Relaxed structures: amorphous Zn79W16Hf5 oxide

A learned potential made each cell by melting and quenching, and DFT then relaxed it at 0 K.

A cell of the glass, with its volume free (Hf2O59W7Zn34), relaxed in r2SCAN+rVV10:
102
Lattice="10.9433 0 0 0 10.9433 0 0 0 10.9433" pbc="T T T"
Hf 4.047 2.677 0.097
Zn 7.044 5.381 0.124
O 5.456 6.414 0.059
O 1.062 8.083 0.24
Zn 9.451 0.185 0.285
Zn 0.631 2.354 0.339
O 6.132 2.996 0.345
O 7.611 0.829 0.567
O 3.517 4.561 0.835
O 0.478 5.591 1.009
W 8.382 8.474 0.97
W 2.492 8.865 1.048
O 6.694 8.991 1.175
Zn 9.833 4.576 1.324
O 7.934 4.308 1.444
W 7.458 2.449 1.508
Zn 4.388 6.095 1.698
O 2.231 10.468 1.713
O 9.504 9.738 1.77
O 3.865 1.871 1.884
O 9.246 2.093 2.03
Zn 1.932 4.562 1.961
Zn 0.114 7.185 1.977
O 3.447 7.735 2.044
O 1.038 2.796 2.17
O 9.063 7.247 2.289
Zn 2.212 1.214 2.708
O 6.543 2.103 2.938
O 5.731 5.681 2.94
O 1.02 8.39 3.102
O 9.887 4.43 3.311
Zn 10.534 9.705 3.479
Zn 4.72 2.023 3.627
Hf 10.449 2.391 3.631
O 2.09 5.5 3.646
O 0.452 0.566 3.719
Zn 8.796 5.955 3.78
Zn 0.336 5.147 4.468
O 3.157 1.262 4.627
O 4.623 3.831 4.591
O 7.358 3.902 4.607
W 6.07 5.111 4.596
Zn 1.675 7.402 4.598
O 5.865 0.435 4.809
O 7.329 6.555 4.88
O 9.314 9.433 4.926
O 0.806 3.3 5.015
O 9.269 1.774 5.249
Zn 2.714 4.38 5.208
Zn 1.637 0.326 5.276
O 10.214 6.544 5.338
Zn 8.678 7.852 5.719
O 1.532 9.271 5.884
O 5.724 8.863 6.033
Zn 7.717 2.661 6.1
O 1.943 6.204 6.147
Zn 9.422 10.933 6.052
Zn 3.941 1.88 6.311
O 5.359 5.626 6.284
W 5.925 10.586 6.354
Zn 10.77 2.585 6.5
O 0.489 0.616 6.86
O 3.07 3.466 6.94
O 6.01 2.392 6.999
Zn 0.127 6.188 7.043
O 9.101 3.794 7.066
O 7.597 10.833 7.084
O 4.379 0.148 7.224
Zn 5.999 7.261 7.179
Zn 4.927 4.112 7.386
O 7.874 7.686 7.55
W 0.877 9.512 7.57
Zn 2.878 6.752 7.7
O 10.036 9.604 7.789
O 1.135 7.84 8.173
O 0.177 2.985 8.349
O 4.558 7.085 8.453
Zn 8.014 9.437 8.516
Zn 2.037 3.715 8.589
O 10.357 5.677 8.734
O 2.044 10.411 8.655
Zn 0.904 1.176 8.909
W 9.237 3.637 8.925
Zn 8.684 6.637 8.895
Zn 6.197 2.242 9.003
O 8.21 2.173 9.088
Zn 3.997 10.531 9.121
O 2.307 5.526 9.188
O 6.051 9.586 9.165
O 4.792 3.751 9.259
O 7.857 4.812 9.313
Zn 4.128 5.493 9.887
O 4.945 1.015 10.048
Zn 5.331 8.036 10.02
O 2.28 2.387 10.069
Zn 0.762 6.209 10.116
O 8.744 9.422 10.322
O 0.106 0.69 10.55
O 10.096 3.552 10.59
O 3.664 9.151 10.622
O 8.349 6.964 10.787
Zn 6.265 10.652 10.785

A cell of the glass, with its volume free (Hf2O59W7Zn34), relaxed in r2SCAN+rVV10:
102
Lattice="10.6226 0 0 0 10.6226 0 0 0 10.6226" pbc="T T T"
O 9.198 3.006 0.044
O 3.99 5.879 0.058
O 5.545 0.009 0.237
O 8.78 0 0.152
Zn 10.572 4.543 0.151
O 0.801 9.343 0.187
Zn 1.596 7.553 0.481
O 2.874 0.739 0.676
Zn 7.24 9.641 0.799
O 10.496 6.495 0.994
O 8.068 7.8 1.061
O 3.261 3.662 1.426
Zn 6.791 4.499 1.422
W 4.166 9.954 1.385
Zn 10.047 10.069 1.5
O 6.451 2.482 1.558
Zn 1.72 2.17 1.703
O 5.135 8.439 1.703
Zn 4.247 6.697 1.756
Zn 9.493 2.555 1.885
O 0.48 3.776 1.871
O 2.356 6.883 2.105
O 8.405 5.349 2.238
O 0 1.049 2.305
W 9.268 7.017 2.27
Zn 1.391 5.248 2.635
O 5.452 5.417 2.6
O 7.519 10.6 2.65
O 4.909 0.551 2.723
O 10.378 8.573 2.709
O 2.855 9.654 2.694
Zn 4.188 3.876 3.126
W 6.649 1.557 3.185
Zn 1.601 8.291 3.287
O 8.193 2.512 3.445
O 2.185 1.938 3.724
O 10.4 6.086 3.71
Zn 6.472 6.661 3.707
O 8.108 7.819 3.708
Zn 3.331 0.501 4.012
Zn 0.314 1.34 4.136
O 5.467 2.74 4.094
Zn 9.156 4.461 4.066
O 2.709 4.824 4.058
Zn 8.307 9.84 4.412
Zn 3.701 6.366 4.705
O 7.581 5.347 4.796
O 10.504 3.301 4.858
O 5.235 7.662 4.892
O 6.625 0.425 5.022
Zn 1.838 3.405 5.014
O 2.145 7.529 4.97
O 9.785 0.436 5.367
Zn 6.388 4.004 5.374
Zn 0.742 6.244 5.4
Zn 5.329 9.523 5.411
Zn 8.233 6.954 5.608
O 3.476 10.233 5.697
O 4.82 5.06 5.867
Zn 9.455 2.384 6.175
O 8.371 8.85 6.189
O 7.582 2.788 6.258
Zn 2.498 8.702 6.495
O 9.712 6.248 6.575
O 2.295 2.749 6.784
Zn 5.264 6.699 6.777
Zn 10.25 9.936 6.848
Zn 3.224 1.053 7.009
Zn 4.069 3.671 6.994
Hf 6.737 1.251 7.107
O 4.949 1.956 7.123
O 1.318 5.566 7.216
O 0.657 8.333 7.16
O 7.006 7.143 7.363
O 5.987 9.812 7.4
O 3.897 7.821 7.62
Zn 0.982 3.682 7.907
W 7.597 8.826 7.947
O 9.894 2.805 8.013
O 8.389 10.594 7.978
W 10.508 6.788 8.155
Zn 2.871 6.347 8.281
O 0.393 0.115 8.514
O 3.98 4.828 8.477
O 3.032 10.514 8.538
O 9.149 8.041 8.732
Zn 4.573 9.139 8.925
O 7.365 2.052 8.964
O 9.716 5.43 9.14
Zn 8.197 3.951 9.183
O 1.345 6.961 9.307
Hf 9.459 1.321 9.436
O 6.555 8.531 9.546
O 1.708 4.071 9.765
O 4.45 2.723 9.861
W 1.739 10.605 9.893
W 3.483 4.176 10.242
O 6.917 5.004 10.189
Zn 7.11 6.815 10.237
O 0.802 1.52 10.373
Zn 6.049 1.824 10.358
O 3.264 9.047 10.53

A cell of the glass, with its volume free (Hf2O59W7Zn34), relaxed in r2SCAN+rVV10:
102
Lattice="10.8109 0 0 0 10.8109 0 0 0 10.8109" pbc="T T T"
O 4.51 3.123 0.009
O 3.715 5.68 0.039
O 5.385 8.233 0.12
O 0.728 6.4 0.235
Zn 2.535 7.238 0.415
Zn 0.03 0.217 0.541
O 1.584 3.935 0.518
Zn 10.081 7.68 0.636
Zn 8.687 3.264 0.725
O 6.867 5.332 0.974
O 8 8.14 1.091
O 7.076 2.44 1.255
Zn 5.709 3.749 1.402
O 1.603 0.758 1.509
W 0.504 4.978 1.5
O 10.594 9.364 1.526
Zn 6.59 0.694 1.729
Zn 4.806 8.725 1.911
O 9.723 6.175 1.962
O 10.115 3.642 2.107
O 2.846 8.184 2.068
Hf 7.718 6.469 2.414
Zn 8.797 9.411 2.388
Zn 1.625 9.709 2.394
O 5.625 10.235 2.7
O 4.271 2.005 2.773
O 1.546 5.491 2.823
O 5.878 7.315 2.907
O 8.388 0.374 2.993
Zn 2.329 1.604 3.052
O 5.038 4.366 3.162
Zn 4.651 6.117 3.677
Zn 1.939 7.219 3.68
O 8.254 8.139 3.806
Zn 9.471 4.117 3.897
O 7.899 5.187 3.969
O 2.424 10.612 3.96
Zn 4.366 10.615 4.088
O 6.825 2.108 4.15
W 5.176 2.752 4.192
O 1.516 2.896 4.164
Zn 6.457 8.282 4.645
O 0.753 8.362 4.608
W 8.624 0.849 4.747
O 3.418 6.894 4.838
Zn 9.803 7.948 4.821
O 10.117 10.759 5.04
O 9.217 2.539 5.176
O 10.72 4.787 5.237
O 4.281 1.565 5.263
O 5.197 9.483 5.49
Zn 1.202 10.156 5.461
O 5.303 3.985 5.697
Zn 7.131 5.158 5.714
W 1.139 3.555 5.791
O 6.082 6.73 5.882
O 7.519 0.188 5.965
Zn 3.621 8.465 6.058
O 2.555 4.46 6.254
Zn 4.157 5.595 6.304
O 1.449 1.765 6.552
O 8.795 7.759 6.584
Zn 3.271 1.135 6.9
O 2.679 10.024 6.859
Zn 5.853 10.561 6.997
Zn 9.061 3.135 7.139
O 7.52 4.2 7.407
O 0.089 9.535 7.449
Zn 5.811 3.11 7.458
O 3.856 7.126 7.495
O 0.067 3.616 7.567
Zn 5.813 7.423 7.64
O 5 1.366 7.789
O 9.398 1.387 8.025
O 0.231 6.894 7.997
W 9.803 8.236 7.963
Zn 0.665 1.861 8.388
O 4.556 4.385 8.412
Zn 2.208 6.961 8.372
O 5.895 9.235 8.455
Zn 1.751 9.859 8.554
O 8.559 9.802 8.721
Zn 0.057 4.992 9.038
O 1.968 5.14 8.959
O 7.083 1.986 9.197
O 2.53 2.534 9.222
Zn 7.876 5.178 9.188
O 6.735 6.67 9.198
W 8.392 0.788 9.436
O 0.947 0.398 9.612
O 9.178 7.65 9.641
Zn 4.273 9.278 9.644
W 3.336 4.129 9.713
O 2.485 8.43 9.65
Zn 5.24 1.51 9.809
O 9.353 4.421 10.063
Hf 7.251 8.627 10.066
O 4.179 0.151 10.522
Zn 2.559 1.109 10.689
O 7.288 10.591 10.723
O 9.433 1.424 10.772
Zn 5.52 6.283 10.757

A cell of the glass, with its volume free (Hf2O59W7Zn34), relaxed in r2SCAN+rVV10:
102
Lattice="10.7524 0 0 0 10.7524 0 0 0 10.7524" pbc="T T T"
O 8.396 2.019 0.018
O 2.947 3.916 0.144
Zn 7.229 6.557 0.076
Zn 4.835 4.586 0.159
O 3.374 7.986 0.323
Zn 4.617 0.077 0.67
Zn 8.598 0.337 0.739
O 5.214 2.567 0.887
Zn 10.206 5.519 0.943
O 1.431 6.107 0.888
O 0.555 1.581 1.023
Zn 7.706 3.506 1.141
W 1.665 7.91 1.206
O 5.7 9.399 1.393
O 4.468 5.774 1.621
O 1.266 9.811 1.816
Zn 2.771 4.781 1.931
O 6.895 7.276 1.886
Hf 4.723 7.652 1.978
O 10.64 7.6 2.078
O 8.951 4.734 2.218
O 4.182 0.651 2.518
O 8.536 10.375 2.49
Zn 10.199 9.486 2.622
W 0.734 2.216 2.71
W 4.992 2.235 2.701
O 6.964 2.521 2.732
O 1.115 3.958 2.689
O 2.741 7.935 2.727
Zn 7.058 9.055 2.871
O 3.743 3.426 3.03
Zn 7.696 6.015 3.084
O 9.864 2.213 3.45
Zn 8.129 1.224 3.57
O 1.762 1.207 3.714
Zn 2.069 9.85 3.701
Zn 9.76 4.364 4.008
O 6.209 5.094 4.012
O 5.227 7.541 3.951
Zn 10.513 7.227 4.05
O 0.238 9.149 4.388
O 8.673 6.848 4.528
O 5.385 1.971 4.618
O 6.739 9.851 4.602
O 3.374 5.684 4.67
O 0.423 5.576 4.875
Zn 6.653 3.407 4.99
W 5.006 6.076 5.047
O 3.445 9.779 4.952
Zn 4.11 0.708 5.368
O 8.466 3.917 5.401
O 8.105 1.086 5.454
Zn 8.577 5.804 6.112
Zn 0.264 9.133 6.241
O 1.694 7.534 6.273
Zn 3.53 8.527 6.317
W 7.078 10.45 6.274
O 5.413 4.496 6.385
O 2.939 1.763 6.535
O -0.001 2.169 6.613
W 1.153 5.78 6.648
O 5.049 7.187 6.553
Zn 8.803 2.476 6.745
O 2.241 4.399 6.693
O 5.399 0.012 6.909
O 7.702 8.91 6.943
Zn 3.887 3.388 7.045
O 1.477 10.445 7.176
O 10.222 5.393 7.281
W 1.354 1.475 7.511
O 7.546 5.91 7.728
O 8.013 0.608 7.807
Zn 6.593 7.573 7.764
O 10.379 8.712 7.992
O 7.978 3.323 8.318
O 3.488 8.764 8.276
Hf 6.219 4.487 8.391
O 1.641 6.265 8.49
Zn 1.586 8.333 8.501
Zn 9.482 10.383 8.545
O 5.095 2.748 8.583
Zn 4.393 10.431 8.685
O 1.96 2.668 8.764
Zn 9.173 4.955 8.933
O 0.192 0.843 9.137
O 4.628 5.486 9.078
Zn 7.01 1.71 9.204
Zn 4.176 7.288 9.35
O 6.154 7.754 9.639
Zn 1.686 4.727 9.707
O 5.888 0.228 9.834
Zn 9.822 8.047 9.762
Zn 3.622 2.368 9.951
Zn 10.248 2.385 10.13
O 10.572 4.223 10.148
O 3.186 0.448 10.156
O 9.092 6.442 10.311
O 8.734 9.622 10.282
O 0.937 8.705 10.363
Zn 6.797 9.372 10.394
O 6.814 4.648 10.505
Zn 1.366 0.011 10.681

A cell of the glass, with its volume free (Hf3O57W6Zn33), relaxed in r2SCAN+rVV10:
99
Lattice="10.6197 0 0 0 10.6197 0 0 0 10.6197" pbc="T T T"
O 8.221 3.047 0.268
Hf 8.419 10.425 0.263
Zn 6.395 2.493 0.602
O 2.174 7.943 0.623
O 6.543 0.533 0.767
O 0.628 5.909 0.906
O 2.249 3.152 0.992
W 6.516 7.243 1.073
O 1.615 10.557 1.087
Zn 0.994 1.757 1.358
O 4.654 2.874 1.359
Zn 0.231 9.143 1.361
O 3.471 5.668 1.529
O 8.292 7.684 1.456
Hf 3.311 9.438 1.525
O 5.229 8.388 1.574
Zn 9.642 6.331 1.962
W 2.026 6.499 2.073
O 9.291 10.389 2.079
Zn 8.71 2.986 2.201
O 6.466 6.109 2.437
Zn 5.862 0.446 2.542
O 10.491 2.408 2.706
Zn 3.419 3.822 2.676
O 0.173 7.805 2.746
O 3.954 0.133 2.934
O 9.093 4.782 2.909
O 7.269 1.991 3.141
O 2.817 7.937 3.098
Zn 8.613 8.894 3.145
O 1.542 5.292 3.344
O 6.823 9.829 3.648
Zn 10.426 0.923 3.906
O 2.565 2.409 3.871
Zn 0.068 4.051 3.925
O 4.671 4.349 4.016
Zn 7.724 5.6 3.975
Zn 5.944 2.958 4.094
O 1.551 10.517 4.15
O 8.11 7.43 4.431
Zn 0.601 8.774 4.367
Zn 7.909 0.634 4.479
Zn 6.24 8.284 4.52
W 3.135 0.869 4.57
O 9.528 9.988 4.809
O 4.915 1.43 4.924
Zn 3.269 8.07 5.109
O 9.983 2.631 5.227
O 7.03 4.357 5.281
O 4.982 7.17 5.291
O 10.532 5.455 5.562
O 3.731 9.894 5.717
Hf 5.104 5.138 5.788
O 1.417 7.754 5.821
Zn 8.604 8.417 5.948
O 3.036 5.63 5.979
Zn 8.32 3.134 6.075
Zn 5.741 0.073 6.162
O 7.488 1.294 6.282
O 2.408 1.441 6.362
O 6.786 9.077 6.485
Zn 0.625 2.234 6.579
W 1.335 5.722 6.579
O 4.831 3.521 6.947
O 1.44 3.99 7.205
Zn 5.568 7.902 7.279
Zn 8.635 0.173 7.432
Zn 3.128 2.986 7.418
Zn 0.698 8.605 7.444
O 6.09 5.934 7.528
O 9.428 8.976 7.537
Zn 3.308 0.09 7.668
Zn 6.094 2.298 7.896
O 5.172 0.508 8.005
O 10.114 1.536 7.96
O 7.979 3.397 8.121
O 0.997 6.608 8.164
O 4.017 7.576 8.271
O 1.827 9.756 8.44
Zn 7.545 5.308 8.555
Zn 4.674 5.931 8.993
O 7.967 0.885 9.182
O 2.824 1.957 9.189
Zn 8.749 8.071 9.184
W 9.254 2.554 9.347
O 8.939 6.226 9.345
O 10.482 3.809 9.437
O 3.301 4.722 9.521
Zn 2.918 8.425 9.489
O 5.353 2.934 9.621
Zn 0.137 5.724 9.702
Zn 5.732 10.26 9.679
Zn 0.814 0.035 9.754
O 7.144 8.857 10.13
O 10 9.229 10.21
W 3.596 3.142 10.33
O 6.124 6.15 10.321
O 3.989 9.896 10.375
O 10.128 1.298 10.566

A cell of the glass, with its volume free (Hf2O59W7Zn34), relaxed in r2SCAN+rVV10:
102
Lattice="10.8315 0 0 0 10.8315 0 0 0 10.8315" pbc="T T T"
Zn 5.704 1.056 0.196
O 1.913 1.384 0.265
O 8.069 9.036 0.304
O 10.677 5.617 0.568
O 5.281 7.666 0.69
Zn 7.245 7.375 0.813
Zn 9.816 9.648 0.924
O 7.209 3.394 1.017
O 0.914 9.182 1.079
Hf 8.643 2.008 1.171
O 2.282 4.471 1.246
O 5.575 10.385 1.318
Zn 2.922 2.659 1.421
O 10.291 0.73 1.542
Zn 8.205 4.913 1.544
O 4.732 2.233 1.615
Zn 0.47 4.295 1.913
Zn 1.43 0.19 1.99
Zn 3.448 5.75 2.135
Zn 4.379 8.862 2.127
Zn 7.204 9.848 2.204
O 9.531 3.59 2.291
O 5.232 5.354 2.394
Zn 5.854 3.581 2.469
O 7.805 6.503 2.466
O 7.599 1.081 2.644
Zn 4.719 0.672 2.742
Zn 1.292 8.246 2.703
O 3.156 10.335 2.711
O 9.021 9.433 2.786
O 3.043 7.447 2.95
O 1.895 1.994 3.103
Zn 9.058 7.619 3.362
O 5.944 8.642 3.37
Zn 6.037 6.7 3.483
Zn 9.941 0.076 3.698
O 0.923 4.222 3.82
O 0.038 7.191 3.751
O 0.813 9.951 4.013
Zn 9.793 3.501 4.236
O 6.599 3.319 4.387
O 5.459 0.609 4.544
O 3.671 3.881 4.487
Hf 7.408 1.487 4.632
Zn 2.585 10.512 4.596
O 9.421 1.691 4.678
W 2.193 2.966 4.699
Zn 3.352 7.298 4.909
Zn 0.504 5.731 4.976
Zn 5.446 9.509 5.004
O 5.029 6.398 5.187
O 7.938 10.338 5.214
O 8.354 7.532 5.256
Zn 0.442 8.501 5.284
O 2.885 1.377 5.517
Zn 5.632 4.549 5.554
O 9.811 4.742 5.723
O 3.587 9.224 5.716
O 1.651 7.011 5.893
Zn 4.76 1.678 6.035
O 1.361 3.504 6.217
W 8.171 8.952 6.388
O 10.086 9.417 6.487
Zn 8.538 5.859 6.567
O 6.299 8.808 6.636
O 6.706 1.483 6.733
O 4.643 3.392 7.032
O 6.771 5.413 7.05
Zn 5.63 6.978 6.989
Zn 10.575 3.638 7.344
Zn 3.343 9.159 7.582
O 9.242 2.111 7.832
Zn 1.943 6.79 7.762
O 8.537 7.809 7.863
O 3.9 7.038 8.039
O 7.932 10.425 8.08
W 7.693 1.504 8.341
Zn 10.639 9.36 8.287
O 9.4 4.987 8.398
O 1.656 8.736 8.414
O 0.963 2.166 8.502
O 6.856 3.135 8.746
W 4.729 3.381 8.859
O 0.923 5.655 8.931
Zn 7.175 5.14 8.979
O 6.246 7.452 9.105
Zn 7.687 8.905 9.31
O 4.907 1.652 9.394
O 3.037 3.627 9.358
O 4.181 9.362 9.476
O 5.268 4.94 9.649
O 10.566 10.71 9.681
W 10.058 6.081 9.793
W 4.573 7.66 9.819
O 10.35 7.852 9.753
W 0.446 1.51 10.024
O 7.712 1.162 10.248
Zn 2.266 5.125 10.256
Zn 1.579 8.467 10.327
O 8.236 5.984 10.453
O 2.935 6.958 10.536
O 10.105 2.763 10.581
